Relaxed point defects in ZnCdSeS (Pmn21)

Each is one defect in a periodic cell, named by the atoms that it adds and removes. Nearby atoms may have rearranged, and its site needn't be the most stable one. Unless it was free, the lattice is the bulk crystal's, which may come from another functional.

One S vacancy (Cd12S11Se12Zn12, charge +2), relaxed in r2SCAN:
47
Lattice="0 7.0672 -6.6666 0 7.0672 6.6666 12.2185 0 0" pbc="T T T"
Se 4.078 7.518 -4.27
Se 8.141 7.519 -4.27
Se 0.001 7.47 -4.25
Zn 2.071 6.448 -3.385
Zn 6.11 6.419 -3.398
Zn 10.15 6.447 -3.387
Cd 4.102 9.967 -3.319
Cd 8.117 9.967 -3.318
Se 2.073 6.626 -0.928
Se 6.112 6.617 -0.938
Se 10.148 6.627 -0.93
S 4.044 9.873 -0.773
S 8.175 9.874 -0.771
S 4.122 2.848 -0.74
S 8.095 2.847 -0.739
S -0.001 2.868 -0.692
Zn 4.111 0.652 -0.06
Zn 8.106 0.653 -0.058
Zn 0 0.627 -0.04
Cd 2.118 4.133 0.008
Cd 10.099 4.134 0.007
Zn 4.122 7.688 0.015
Zn 8.102 7.689 0.016
Cd 6.109 11.149 0.005
Cd 6.108 4.188 0.081
Zn 0.002 7.105 0.112
Cd 2.494 11.498 0.229
Cd 9.727 11.498 0.229
Se 4.089 7.537 2.438
Se 8.131 7.538 2.439
Se 0.001 7.536 2.451
S 6.11 11.291 2.544
S 2.084 4.241 2.579
S 6.11 4.226 2.609
S 10.136 4.242 2.578
S 2.044 11.28 2.646
S 10.177 11.278 2.646
Cd 0.001 2.948 2.742
Zn 2.066 6.448 3.267
Zn 6.11 6.424 3.309
Zn 10.154 6.449 3.268
Cd 0.002 10.006 3.417
Cd 4.125 9.984 3.406
Cd 8.094 9.985 3.407
Se 2.033 6.657 5.718
Se 10.183 6.657 5.72
Se 6.108 6.564 5.759

One S vacancy (Cd12S11Se12Zn12, charge -2), relaxed in r2SCAN:
47
Lattice="0 7.0672 -6.6666 0 7.0672 6.6666 12.2185 0 0" pbc="T T T"
Se 8.162 7.556 -4.267
Se 4.086 7.561 -4.246
Se 0.041 7.728 -4.2
Zn 10.287 6.449 -3.452
Zn 2.014 6.468 -3.392
Zn 6.123 6.454 -3.4
Cd 8.128 10.029 -3.274
Cd 3.995 10.029 -3.245
Cd 11.958 10.167 -2.829
Se 10.39 6.805 -0.965
Se 2.12 6.523 -0.913
Se 6.181 6.577 -0.919
S 8.176 2.879 -0.846
S 4.027 2.784 -0.709
S 12.183 2.851 -0.73
S 4.055 9.915 -0.713
S 8.188 9.955 -0.73
Cd 10.675 10.932 -0.509
Zn 3.973 0.525 -0.066
Zn 8.164 0.659 -0.081
Cd 10.176 4.315 -0.072
Zn 4.123 7.689 -0.075
Zn 8.25 7.716 -0.122
Zn 0.024 0.609 -0.04
Cd 6.108 4.079 0.019
Cd 6.11 11.199 0.039
Cd 1.991 4.102 0.146
Zn 0.413 8.058 0.147
Cd 1.544 10.396 0.131
S 10.277 11.337 2.336
S 10.043 4.307 2.431
Se 4.015 7.533 2.431
Se 8.114 7.583 2.374
Se 12.182 7.51 2.549
S 6.049 4.23 2.574
S 2.022 11.333 2.589
S 6.097 11.294 2.6
S 1.898 4.18 2.687
Cd 8.264 10.091 3.244
Zn 10.11 6.438 3.324
Zn 6.083 6.466 3.257
Zn 1.985 6.387 3.43
Cd 4.015 10.022 3.399
Cd 12.202 10.038 3.397
Se 6.101 6.611 5.734
Se 10.165 6.585 5.782
Se 1.98 6.349 5.885

One S vacancy (Cd12S11Se12Zn12, charge -1, atomic moments summing to 0.5 μB), relaxed in r2SCAN:
47
Lattice="0 7.0672 -6.6666 0 7.0672 6.6666 12.2185 0 0" pbc="T T T"
Se 8.165 7.546 -4.257
Se 4.077 7.55 -4.263
Se 0.032 7.732 -4.174
Zn 10.272 6.451 -3.458
Zn 2.011 6.44 -3.438
Zn 6.115 6.443 -3.409
Cd 8.133 10.02 -3.278
Cd 4.015 10.01 -3.246
Cd 12.057 10.154 -2.789
Se 10.345 6.749 -0.951
Se 2.086 6.565 -0.938
Se 6.167 6.581 -0.925
S 8.195 2.864 -0.805
S 4.012 2.803 -0.736
S 12.205 2.863 -0.719
S 3.989 9.919 -0.702
S 8.222 9.959 -0.727
Cd 10.63 10.982 -0.319
Zn 3.992 0.543 -0.081
Zn 8.174 0.631 -0.067
Zn 4.115 7.691 -0.074
Zn 8.22 7.721 -0.101
Zn 0.036 0.635 -0.02
Cd 6.102 4.072 0.012
Cd 10.196 4.254 0.024
Zn 0.232 7.937 0.021
Cd 1.48 10.557 -0.029
Cd 6.094 11.187 0.036
Cd 2.003 4.134 0.154
Se 4.038 7.527 2.421
Se 8.14 7.562 2.388
S 10.26 11.326 2.37
Se 0.001 7.572 2.473
S 1.997 11.305 2.488
S 6.068 4.216 2.574
S 10.139 4.278 2.552
S 6.099 11.281 2.595
S 1.92 4.195 2.698
Zn 6.098 6.45 3.26
Zn 10.163 6.473 3.31
Cd 8.237 10.065 3.287
Zn 2.01 6.423 3.395
Cd 4.002 10.021 3.366
Cd 12.212 10.062 3.426
Se 6.112 6.601 5.733
Se 10.207 6.577 5.776
Se 1.973 6.38 5.856

One Se vacancy (Cd12S12Se11Zn12, charge +2), relaxed in r2SCAN:
47
Lattice="0 7.0672 -6.6666 0 7.0672 6.6666 12.2185 0 0" pbc="T T T"
Se 4.09 7.595 -4.29
Se 8.124 7.596 -4.293
Zn 6.108 6.474 -3.401
Zn 2.546 6.202 -3.17
Zn 9.666 6.201 -3.17
Cd 4.117 10.018 -3.216
Cd 8.099 10.017 -3.215
Cd -0.001 10.581 -3.045
Se 2.062 6.592 -0.878
Se 6.109 6.588 -0.944
Se 10.157 6.593 -0.879
S 4.087 2.838 -0.758
S 8.129 2.84 -0.757
S 12.217 2.851 -0.696
S -0.001 9.911 -0.672
S 4.087 9.905 -0.71
S 8.13 9.908 -0.709
Zn 4.093 0.637 -0.104
Zn 8.12 0.639 -0.106
Zn 0.001 7.677 -0.069
Cd 2.079 4.099 0.045
Cd 10.136 4.102 0.043
Zn 4.126 7.703 -0.031
Zn 8.094 7.705 -0.032
Cd 6.107 4.142 0.051
Cd 2.077 11.179 0.079
Cd 6.107 11.213 0.086
Cd 10.14 11.182 0.079
Se 4.112 7.542 2.407
Se 8.105 7.544 2.405
Se 12.217 7.54 2.408
S 2.093 4.222 2.572
S 6.108 4.219 2.579
S 10.122 4.222 2.571
S 2.027 11.281 2.606
S 6.105 11.326 2.611
S 10.184 11.281 2.607
Zn 2.096 6.459 3.208
Zn 10.12 6.46 3.208
Zn 6.109 6.408 3.295
Cd 4.109 9.972 3.376
Cd 8.1 9.973 3.377
Cd 12.214 10.004 3.42
Se 2.073 6.549 5.705
Se 6.106 6.579 5.743
Se 10.143 6.551 5.706
Zn 0 7.675 5.982

One Se vacancy (Cd12S12Se11Zn12, charge -2), relaxed in r2SCAN:
47
Lattice="0 7.0672 -6.6666 0 7.0672 6.6666 12.2185 0 0" pbc="T T T"
Zn 10.685 6.785 -4.463
Se 8.203 7.571 -4.306
Se 4.163 7.573 -4.212
S 1.967 4.449 -3.983
Zn 6.195 6.468 -3.397
Cd 8.249 10.056 -3.369
Cd 0.503 8.91 -3.289
Zn 1.953 6.746 -3.241
Cd 4.082 10.051 -3.243
Se 10.233 6.606 -1.033
Se 6.101 6.616 -0.909
S 8.153 2.882 -0.785
S 0.02 9.846 -0.772
S 8.109 9.896 -0.8
S 12.165 2.753 -0.672
S 4.026 2.856 -0.698
Se 2.043 6.507 -0.733
S 4.034 9.919 -0.666
Zn 8.075 0.65 -0.094
Zn 8.24 7.661 -0.119
Cd 10.205 11.143 -0.051
Zn 3.989 0.622 -0.013
Cd 6.101 4.14 0.04
Zn 4.043 7.688 0.032
Zn 12.166 7.67 0.038
Cd 10.201 4.231 0.096
Cd 1.946 11.217 0.121
Cd 6.114 11.202 0.05
Cd 1.95 4.056 0.235
Zn 11.875 0.578 0.253
Se 8.133 7.609 2.364
Se 3.983 7.59 2.518
Se 12.174 7.57 2.5
S 10.27 11.45 2.498
S 10.379 4.093 2.601
S 6.129 4.28 2.597
S 6.112 11.298 2.605
S 1.939 4.146 2.76
Zn 10.117 6.306 3.155
Zn 6.09 6.517 3.257
Cd 8.264 10.116 3.334
Zn 1.932 6.384 3.406
Cd 3.981 10.118 3.416
Cd 12.202 10.066 3.445
Se 9.993 6.522 5.583
Se 6.022 6.605 5.735
Se 1.877 6.645 5.896

One interstitial S atom (Cd12S13Se12Zn12, charge -2), loosely relaxed in r2SCAN:
49
Lattice="0 7.0672 -6.6666 0 7.0672 6.6666 12.2185 0 0" pbc="T T T"
Se 8.145 7.543 -4.391
Se 0.045 7.586 -4.209
Se 4.026 7.588 -4.213
Zn 6.145 6.445 -3.492
Zn 10.146 6.444 -3.492
Zn 2.038 6.45 -3.359
Cd 0.007 10.041 -3.264
Cd 4.056 10.041 -3.262
Cd 8.14 10.006 -3.205
Se 10.245 6.45 -1.01
Se 6.047 6.45 -1.009
S 8.147 2.695 -0.889
Se 2.036 6.768 -0.92
S 0.147 2.976 -0.822
S 3.924 2.989 -0.821
S 8.147 9.475 -0.687
S 4.131 9.965 -0.729
S 12.163 9.969 -0.731
Zn 8.146 0.339 -0.292
Cd 6.123 3.975 -0.063
Cd 10.172 3.975 -0.064
Zn 8.147 7.339 -0.075
Cd 6.291 11.288 -0.145
Cd 9.999 11.28 -0.144
Zn 0.242 0.836 0.024
Zn 3.825 0.85 0.021
Zn 4.146 7.74 -0.041
Zn 12.146 7.746 -0.042
Cd 2.039 11.225 0.017
Cd 2.03 4.371 0.094
S 10.225 4.146 2.45
Se 4.154 7.508 2.397
Se 8.144 7.5 2.358
Se 12.137 7.507 2.395
S 6.058 4.148 2.45
S 6.109 11.304 2.451
S 10.183 11.304 2.453
S 2.032 4.295 2.621
S 2.036 11.314 2.563
Zn 2.036 6.565 3.206
Cd 8.146 9.993 3.232
Cd 4.095 9.979 3.29
Cd 12.197 9.979 3.289
Zn 6.31 6.264 3.501
Zn 9.977 6.262 3.499
S 8.141 5.28 4.885
Se 2.035 6.612 5.699
Se 5.728 6.847 5.864
Se 10.559 6.834 5.862

One interstitial S atom (Cd12S13Se12Zn12, charge -1, atomic moments summing to 0.7 μB), loosely relaxed in r2SCAN:
49
Lattice="0 7.0672 -6.6666 0 7.0672 6.6666 12.2185 0 0" pbc="T T T"
Se 8.149 7.514 -4.389
Se 0.026 7.593 -4.238
Se 4.046 7.594 -4.228
Zn 6.133 6.416 -3.495
Zn 10.167 6.412 -3.489
Zn 2.034 6.453 -3.399
Cd 12.216 10.05 -3.265
Cd 4.071 10.059 -3.269
Cd 8.141 9.952 -3.238
Se 6.077 6.462 -1.015
Se 10.231 6.452 -1.007
Se 2.041 6.712 -0.961
S 8.141 2.689 -0.855
S 0.089 2.954 -0.791
S 3.972 2.968 -0.798
S 8.158 9.566 -0.74
S 4.109 9.929 -0.749
S 12.18 9.938 -0.742
Zn 8.201 0.444 -0.213
Zn 8.158 7.415 -0.097
Zn 4.131 7.713 -0.105
Zn 12.173 7.718 -0.098
Cd 6.229 11.226 -0.071
Cd 10.05 11.252 -0.09
Zn 0.274 0.816 0.012
Zn 3.806 0.849 0.037
Cd 6.137 4.013 -0.005
Cd 10.145 4.005 0.009
Cd 2.04 11.2 0.015
Cd 2.023 4.327 0.075
Se 4.099 7.536 2.333
Se 12.189 7.539 2.342
Se 8.149 7.474 2.358
S 6.121 4.179 2.521
S 10.165 4.188 2.54
S 6.115 11.273 2.493
S 10.177 11.273 2.483
S 2.031 4.282 2.605
S 2.037 11.312 2.559
Zn 2.037 6.539 3.214
Cd 4.08 9.981 3.309
Cd 8.15 9.953 3.257
Cd 12.21 9.988 3.316
Zn 6.154 6.371 3.354
Zn 10.135 6.384 3.373
S 8.075 5.588 5.257
Se 2.054 6.596 5.698
Se 5.544 6.652 5.702
Se 10.696 6.685 5.736

One interstitial Se atom (Cd12S12Se13Zn12, charge -2), loosely relaxed in r2SCAN:
49
Lattice="0 7.0672 -6.6666 0 7.0672 6.6666 12.2185 0 0" pbc="T T T"
Se 0.126 7.301 -4.349
Se 3.984 7.62 -4.306
Se 8.234 7.616 -4.314
S 6.063 4.673 -3.99
Zn 10.25 6.408 -3.463
Zn 2.144 6.258 -3.379
Zn 6.102 6.81 -3.369
Cd 8.212 10.067 -3.307
Cd 0.24 9.555 -3.066
Cd 4.002 9.985 -3.138
Se 10.229 6.664 -1.086
Se 2.042 6.495 -0.929
Se 6.053 6.669 -0.917
S 4.144 2.821 -0.788
S 8.174 9.921 -0.753
S 8.194 2.879 -0.679
S 12.128 2.861 -0.686
S 0.126 9.834 -0.565
S 4.109 9.872 -0.616
Zn 0.015 0.631 -0.108
Zn 4.13 0.608 -0.126
Zn 8.112 0.631 -0.118
Cd 2.056 4.006 0.045
Zn 12.216 7.566 -0.046
Cd 10.239 11.144 -0.005
Cd 6.145 4.192 0.106
Zn 4.018 7.633 0.068
Zn 8.011 7.793 0.182
Cd 2.116 11.201 0.191
Cd 6.175 11.169 0.231
Cd 10.086 4.332 0.297
Se 8.511 6.083 1.796
Se 6.674 8.635 2.332
Se 3.764 7.244 2.444
Se 12.134 7.48 2.435
S 10.26 11.245 2.546
S 1.959 4.046 2.6
S 6.008 4.084 2.664
S 2.19 11.098 2.708
S 10.539 3.816 2.837
Zn 6.162 6.41 3.158
Zn 10.329 6.109 3.321
Zn 1.817 6.234 3.298
Cd 4.388 9.777 3.302
Cd 0.045 9.945 3.451
Cd 8.114 10.381 3.509
Se 6.138 6.518 5.684
Se 10.182 6.563 5.73
Se 2.035 6.533 5.752

One interstitial Se atom (Cd12S12Se13Zn12, charge -1, atomic moments summing to 0.7 μB), loosely relaxed in r2SCAN:
49
Lattice="0 7.0672 -6.6666 0 7.0672 6.6666 12.2185 0 0" pbc="T T T"
Se 0.093 7.366 -4.305
Se 3.992 7.57 -4.29
Se 8.189 7.558 -4.278
S 6.055 4.51 -4.021
Zn 2.101 6.291 -3.368
Zn 10.238 6.413 -3.443
Zn 6.065 6.672 -3.37
Cd 8.17 10.04 -3.34
Cd 3.986 9.942 -3.159
Cd 0.198 9.683 -3.135
Se 10.229 6.607 -1.034
Se 2.052 6.517 -0.916
Se 6.075 6.615 -0.924
S 4.137 2.802 -0.773
S 8.195 9.901 -0.797
S 12.179 2.837 -0.699
S 8.192 2.887 -0.624
S 0.085 9.843 -0.62
S 4.105 9.868 -0.633
Zn 0.029 0.616 -0.07
Zn 4.11 0.591 -0.098
Zn 8.135 0.628 -0.08
Cd 2.072 4.036 0.041
Zn 0.012 7.597 -0.046
Zn 4.054 7.64 0.036
Zn 8.116 7.715 0.005
Cd 10.218 11.151 0.016
Cd 6.112 4.166 0.131
Cd 10.186 4.251 0.226
Cd 6.187 11.143 0.154
Cd 2.092 11.179 0.164
Se 8.445 6.21 1.927
Se 6.878 8.539 2.275
Se 12.161 7.499 2.427
Se 3.815 7.35 2.452
S 1.99 4.112 2.591
S 10.255 11.26 2.563
S 5.981 4.106 2.676
S 2.141 11.143 2.685
S 10.453 3.912 2.752
Zn 6.06 6.406 3.248
Zn 1.863 6.297 3.312
Cd 4.29 9.83 3.329
Zn 10.344 6.196 3.351
Cd 0.038 9.95 3.44
Cd 8.162 10.335 3.565
Se 6.142 6.53 5.726
Se 2.038 6.53 5.763
Se 10.196 6.573 5.756

One interstitial Zn atom (Cd12S12Se12Zn13, charge +2), relaxed in r2SCAN:
49
Lattice="0 7.0672 -6.6666 0 7.0672 6.6666 12.2185 0 0" pbc="T T T"
Se 8.145 7.421 -4.323
Se 4.077 7.526 -4.287
Se 12.213 7.526 -4.287
Zn 2.036 6.428 -3.421
Zn 6.08 6.41 -3.411
Zn 10.211 6.411 -3.41
Cd 0.129 9.913 -3.271
Cd 3.929 9.908 -3.267
Cd 8.139 9.693 -3.159
Se 2.038 6.613 -0.971
Se 6.116 6.595 -0.949
Se 10.175 6.595 -0.949
S 0.04 2.82 -0.764
S 4.03 2.82 -0.766
S 4.077 9.916 -0.774
S 12.215 9.916 -0.775
S 8.144 2.87 -0.69
S 8.146 9.928 -0.698
Zn 0.032 0.62 -0.069
Zn 4.047 0.621 -0.069
Zn 8.146 0.632 -0.107
Cd 10.269 4.118 -0.05
Zn 0.006 7.694 -0.119
Zn 4.07 7.695 -0.116
Zn 8.146 7.699 -0.115
Cd 6.018 4.118 -0.049
Cd 2.035 4.171 0.002
Cd 2.036 11.205 0.032
Cd 6.082 11.212 0.033
Cd 10.21 11.212 0.032
Zn 8.146 5.243 2.219
Se 0.056 7.57 2.347
Se 4.017 7.568 2.349
Se 8.147 7.606 2.403
S 2.034 4.251 2.546
S 6.157 4.248 2.574
S 10.133 4.246 2.575
S 2.034 11.301 2.555
S 6.073 11.267 2.568
S 10.213 11.269 2.567
Zn 2.036 6.452 3.283
Zn 5.926 6.556 3.357
Zn 10.369 6.555 3.357
Cd 0.038 10.003 3.373
Cd 4.028 10.002 3.372
Cd 8.144 10.241 3.489
Se 2.039 6.585 5.72
Se 6.1 6.608 5.754
Se 10.193 6.609 5.755

S in place of one Cd atom (Cd11S13Se12Zn12, charge +2), loosely relaxed in r2SCAN:
48
Lattice="0 7.0672 -6.6666 0 7.0672 6.6666 12.2185 0 0" pbc="T T T"
Se 4.066 7.496 -4.26
Se 8.129 7.529 -4.266
Se 0.031 7.475 -4.207
Zn 2.078 6.361 -3.387
Zn 6.109 6.409 -3.374
Zn 10.138 6.429 -3.405
Cd 8.124 9.977 -3.3
Cd 4.158 9.895 -3.237
S 0.11 10.095 -3.216
S 0.099 9.96 -1.197
Se 2.075 6.539 -0.915
Se 6.108 6.607 -0.92
Se 10.141 6.583 -0.947
S 8.157 9.896 -0.76
S 4.054 2.864 -0.7
S 8.144 2.86 -0.732
S 12.184 2.852 -0.715
S 4.086 9.88 -0.717
Zn 8.124 0.652 -0.052
Zn 0.001 7.442 -0.121
Zn 4.106 0.652 -0.045
Zn 12.215 0.655 0.004
Cd 6.111 4.156 0.047
Zn 4.092 7.67 -0.014
Zn 8.121 7.696 -0.031
Cd 10.03 11.331 0.011
Cd 1.999 4.083 0.078
Cd 10.156 4.137 0.086
Cd 6.129 11.203 0.075
Cd 2.207 11.322 0.05
Se 12.203 7.6 2.322
Se 4.036 7.469 2.432
Se 8.124 7.539 2.415
S 10.204 11.293 2.522
S 6.082 4.217 2.595
S 10.17 4.299 2.64
S 2.026 11.236 2.551
S 6.093 11.262 2.61
S 1.921 4.164 2.763
Zn 6.105 6.423 3.312
Zn 1.961 6.541 3.324
Zn 10.179 6.527 3.269
Cd 4.068 9.96 3.412
Cd 8.154 10.016 3.392
Cd 12.202 10.023 3.418
Se 10.203 6.668 5.73
Se 6.109 6.591 5.76
Se 2.018 6.66 5.758

Cd in place of one S atom (Cd13S11Se12Zn12, charge +4), relaxed in r2SCAN:
48
Lattice="0 7.0672 -6.6666 0 7.0672 6.6666 12.2185 0 0" pbc="T T T"
Se 0.002 7.462 -4.366
Se 4.161 7.504 -4.38
Se 8.059 7.506 -4.377
Cd 0 9.999 -3.881
Zn 2.182 6.512 -3.576
Zn 10.041 6.514 -3.577
Zn 6.112 6.323 -3.46
Cd 4.157 9.913 -3.342
Cd 8.058 9.914 -3.342
Cd 0.008 5.16 -2.245
Se 2.052 6.578 -1.019
Se 6.117 6.55 -1.014
Se 10.173 6.577 -1.026
S 12.215 2.89 -0.858
S 4.142 2.811 -0.827
S 8.073 2.81 -0.827
S 4.022 9.843 -0.811
S 8.204 9.844 -0.812
Zn 0.002 0.554 -0.183
Zn 4.156 0.621 -0.167
Zn 8.071 0.621 -0.165
Cd 6.114 11.118 -0.072
Cd 2.195 4.034 0.05
Cd 10.019 4.04 0.044
Cd 6.108 4.137 0.046
Zn 4.236 7.706 -0.028
Zn 7.998 7.709 -0.023
Zn 0.001 7.154 0.07
Cd 2.461 11.472 0.156
Cd 9.764 11.472 0.158
Se 0.002 7.223 2.41
Se 4.087 7.507 2.358
Se 8.139 7.506 2.362
S 6.106 11.226 2.462
S 2.112 4.137 2.568
S 10.105 4.133 2.564
S 6.108 4.207 2.552
S 1.971 11.242 2.599
S 10.239 11.243 2.603
Cd 12.206 9.636 3.105
Zn 2.168 6.332 3.234
Zn 10.057 6.323 3.235
Zn 6.112 6.402 3.228
Cd 4.121 9.95 3.337
Cd 8.087 9.947 3.338
Se 6.113 6.509 5.664
Se 2.059 6.642 5.655
Se 10.163 6.641 5.655

Cd in place of one S atom (Cd13S11Se12Zn12, charge -2), relaxed in r2SCAN:
48
Lattice="0 7.0672 -6.6666 0 7.0672 6.6666 12.2185 0 0" pbc="T T T"
Se 12.194 7.362 -4.407
Se 4.06 7.565 -4.235
Se 8.129 7.61 -4.216
S 2.028 4.206 -3.928
S 10.083 4.259 -3.791
Cd 12.173 9.938 -3.483
Zn 2.012 6.441 -3.404
Zn 6.102 6.469 -3.383
Zn 10.157 6.504 -3.267
Cd 4.031 10.01 -3.168
Cd 8.213 10.069 -3.156
Se 2.265 6.425 -0.952
Cd 11.587 9.234 -1.042
Se 6.192 6.609 -0.912
Se 10.264 6.783 -0.85
S 4.127 2.726 -0.722
S 8.073 2.912 -0.704
S 4.016 9.978 -0.663
S 12.205 2.824 -0.625
S 8.3 10.041 -0.63
Zn 0.001 0.525 -0.178
Cd 10.147 4.259 -0.064
Zn 4.18 7.749 -0.116
Zn 8.183 7.8 -0.076
Zn 4.025 0.506 -0.039
Zn 8.083 0.708 -0.009
Cd 2.101 4.026 0.048
Cd 6.135 11.14 0.02
Cd 6.05 4.166 0.133
Cd 1.296 10.874 0.267
Cd 10.709 11.501 0.309
Zn 1.298 8.222 0.447
Se 4.032 7.528 2.402
Se 8.08 7.568 2.403
S 10.115 4.298 2.457
S 2.042 4.216 2.565
Se 0.003 7.537 2.555
S 6.06 11.325 2.59
S 6.094 4.218 2.667
Zn 10.119 6.447 3.264
Zn 6.073 6.451 3.3
Zn 2.009 6.392 3.392
Cd 4.062 9.982 3.4
Cd 8.042 9.995 3.421
Cd 12.174 10.016 3.501
Se 10.054 6.728 5.692
Se 2.034 6.366 5.824
Se 6.104 6.58 5.765

Cd in place of one S atom (Cd13S11Se12Zn12, charge -4), relaxed in r2SCAN:
48
Lattice="0 7.0672 -6.6666 0 7.0672 6.6666 12.2185 0 0" pbc="T T T"
Se 12.2 7.516 -4.333
Se 4.074 7.558 -4.264
Se 8.154 7.573 -4.22
S 6.094 4.27 -4.019
S 10.144 4.222 -3.843
Zn 1.975 6.348 -3.522
Zn 6.111 6.486 -3.379
Zn 10.204 6.459 -3.267
Cd 4.111 10.008 -3.213
Cd 8.408 10.021 -3.089
Cd 0.417 10.177 -3.086
Cd 10.836 9.442 -1.117
Se 2.097 6.529 -1.045
Se 6.088 6.605 -0.914
S 4.158 2.817 -0.772
Se 10.123 6.518 -0.838
S 0.032 2.804 -0.72
S 7.989 2.832 -0.715
S 3.932 9.925 -0.714
S 8.015 9.976 -0.584
Cd 1.272 10.546 -0.392
Zn 0.073 0.528 -0.131
Zn 4.067 0.62 -0.077
Cd 2.082 4.114 -0.117
Zn 4.041 7.711 -0.121
Zn 8.131 7.745 -0.082
Zn 8.075 0.638 -0.007
Cd 10.112 4.054 -0.02
Zn 0.417 8.065 0.134
Cd 5.942 11.153 0.093
Cd 6.065 4.197 0.167
Cd 11.109 11.751 0.378
S 2.367 4.381 2.344
Se 8.135 7.533 2.402
Se 4.151 7.589 2.381
S 2.035 11.227 2.438
S 10.299 4.237 2.491
Se 0.078 7.469 2.56
S 6.245 4.173 2.692
Zn 10.194 6.394 3.243
Zn 6.127 6.416 3.289
Zn 2.151 6.453 3.365
Cd 0.042 9.991 3.388
Cd 8.104 9.978 3.403
Cd 4.02 10.053 3.356
Se 10.085 6.845 5.644
Se 2.147 6.504 5.779
Se 6.096 6.563 5.756

Cd in place of one S atom (Cd13S11Se12Zn12, charge +1, atomic moments summing to 0.5 μB), relaxed in r2SCAN:
48
Lattice="0 7.0672 -6.6666 0 7.0672 6.6666 12.2185 0 0" pbc="T T T"
Se 0.013 7.456 -4.373
Se 8.153 7.543 -4.256
Se 4.084 7.549 -4.244
S 10.159 4.226 -3.975
S 2.104 4.239 -3.915
Cd 12.156 9.964 -3.532
Zn 6.117 6.445 -3.387
Zn 2.04 6.491 -3.401
Zn 10.203 6.483 -3.426
Cd 4.041 10.015 -3.293
Cd 8.157 10.009 -3.306
Se 2.061 6.639 -0.927
Se 6.117 6.62 -0.922
Se 10.173 6.639 -0.949
S 0 2.849 -0.773
Cd 0.011 9.81 -0.798
S 4.114 2.838 -0.713
S 8.098 2.838 -0.744
S 4.009 9.937 -0.736
S 8.2 9.932 -0.748
Zn 0.025 0.616 -0.142
Cd 10.139 4.117 -0.05
Zn 4.104 0.629 -0.036
Zn 8.125 0.636 -0.048
Cd 2.068 4.114 -0.011
Zn 4.112 7.736 -0.019
Zn 8.125 7.726 -0.024
Cd 6.099 11.181 0.017
Cd 6.111 4.174 0.099
Zn 0.005 7.159 0.15
Cd 10.011 11.388 0.213
Cd 2.125 11.33 0.259
Se 4.086 7.544 2.419
Se 8.126 7.55 2.41
S 2.027 4.227 2.525
S 10.129 4.259 2.476
Se 0.005 7.514 2.497
S 6.1 4.225 2.631
S 6.115 11.311 2.558
Zn 2.092 6.4 3.28
Zn 6.108 6.437 3.295
Zn 10.128 6.421 3.254
Cd 0.025 10.03 3.351
Cd 4.156 9.975 3.431
Cd 8.09 9.986 3.401
Se 2.074 6.596 5.727
Se 10.171 6.625 5.703
Se 6.116 6.584 5.752

Cd in place of one S atom (Cd13S11Se12Zn12, charge +3, atomic moments summing to 0.6 μB), relaxed in r2SCAN:
48
Lattice="0 7.0672 -6.6666 0 7.0672 6.6666 12.2185 0 0" pbc="T T T"
Se 4.133 7.489 -4.376
Se 8.095 7.485 -4.376
Se 0.005 7.433 -4.32
Zn 6.113 6.354 -3.458
Zn 2.175 6.454 -3.51
Zn 10.057 6.453 -3.508
Cd 4.143 9.908 -3.37
Cd 8.075 9.906 -3.375
Cd 0.01 5.161 -2.193
Se 2.138 6.64 -0.965
Se 6.116 6.555 -1.009
Se 10.087 6.635 -0.969
S 0 2.795 -0.784
S 4.129 2.812 -0.821
S 8.087 2.815 -0.82
S 4.073 9.833 -0.843
S 8.15 9.832 -0.847
Zn 4.12 0.616 -0.165
Zn 8.102 0.62 -0.164
Zn 0.002 0.526 -0.115
Cd 6.112 11.136 -0.06
Cd 2.165 4.071 0.006
Cd 6.107 4.141 0.027
Cd 10.054 4.07 0.004
Zn 0.002 7.122 0.032
Zn 4.221 7.697 -0.011
Zn 8.007 7.697 -0.009
Cd 2.518 11.459 0.124
Cd 9.693 11.464 0.125
Se 0.002 7.293 2.381
Se 4.108 7.506 2.384
Se 8.114 7.506 2.384
S 2.111 4.16 2.541
S 6.109 4.197 2.538
S 10.108 4.161 2.539
S 2.024 11.218 2.544
S 6.106 11.247 2.474
S 10.185 11.219 2.544
Cd 0 2.922 2.672
Zn 2.144 6.359 3.213
Zn 10.079 6.358 3.215
Cd 12.21 9.704 3.162
Zn 6.111 6.38 3.255
Cd 4.126 9.954 3.335
Cd 8.085 9.953 3.336
Se 2.045 6.622 5.641
Se 10.175 6.623 5.642
Se 6.112 6.531 5.687

Cd in place of one S atom (Cd13S11Se12Zn12, charge -1, atomic moments summing to 0.5 μB), relaxed in r2SCAN:
48
Lattice="0 7.0672 -6.6666 0 7.0672 6.6666 12.2185 0 0" pbc="T T T"
Se 12.204 7.516 -4.326
Se 4.069 7.549 -4.241
Se 8.121 7.595 -4.239
S 2.008 4.269 -3.961
S 10.131 4.304 -3.908
Zn 2.003 6.498 -3.39
Zn 6.107 6.467 -3.374
Cd 12.164 10.065 -3.374
Zn 10.169 6.544 -3.305
Cd 4.055 10.011 -3.272
Cd 8.145 10.062 -3.245
Se 2.198 6.498 -0.914
Se 6.209 6.553 -0.912
Se 10.318 6.841 -0.884
Cd 11.689 9.316 -0.865
S 4.106 9.898 -0.756
S 4.072 2.722 -0.722
S 12.201 2.824 -0.651
S 8.16 2.904 -0.727
S 8.067 9.982 -0.717
Zn 0.012 0.543 -0.101
Cd 10.196 4.315 -0.059
Zn 4.205 7.678 -0.113
Zn 8.2 7.758 -0.089
Zn 4.012 0.492 -0.038
Zn 8.131 0.694 -0.03
Cd 2.071 4.065 0.038
Cd 6.072 4.091 0.067
Cd 6.049 11.248 0.069
Cd 1.781 10.7 0.184
Cd 10.181 11.287 0.177
Zn 1.249 8.146 0.661
Se 4.009 7.552 2.413
Se 8.105 7.587 2.398
S 10.1 4.291 2.467
S 2.047 4.233 2.561
S 6.08 4.258 2.597
S 6.06 11.317 2.613
Se 0.009 7.513 2.676
Zn 10.084 6.421 3.297
Zn 6.077 6.477 3.267
Cd 4.028 10.012 3.413
Cd 8.096 10.026 3.404
Zn 2.043 6.365 3.457
Cd 12.186 10.045 3.48
Se 6.113 6.625 5.738
Se 10.111 6.635 5.746
Se 2.01 6.299 5.896
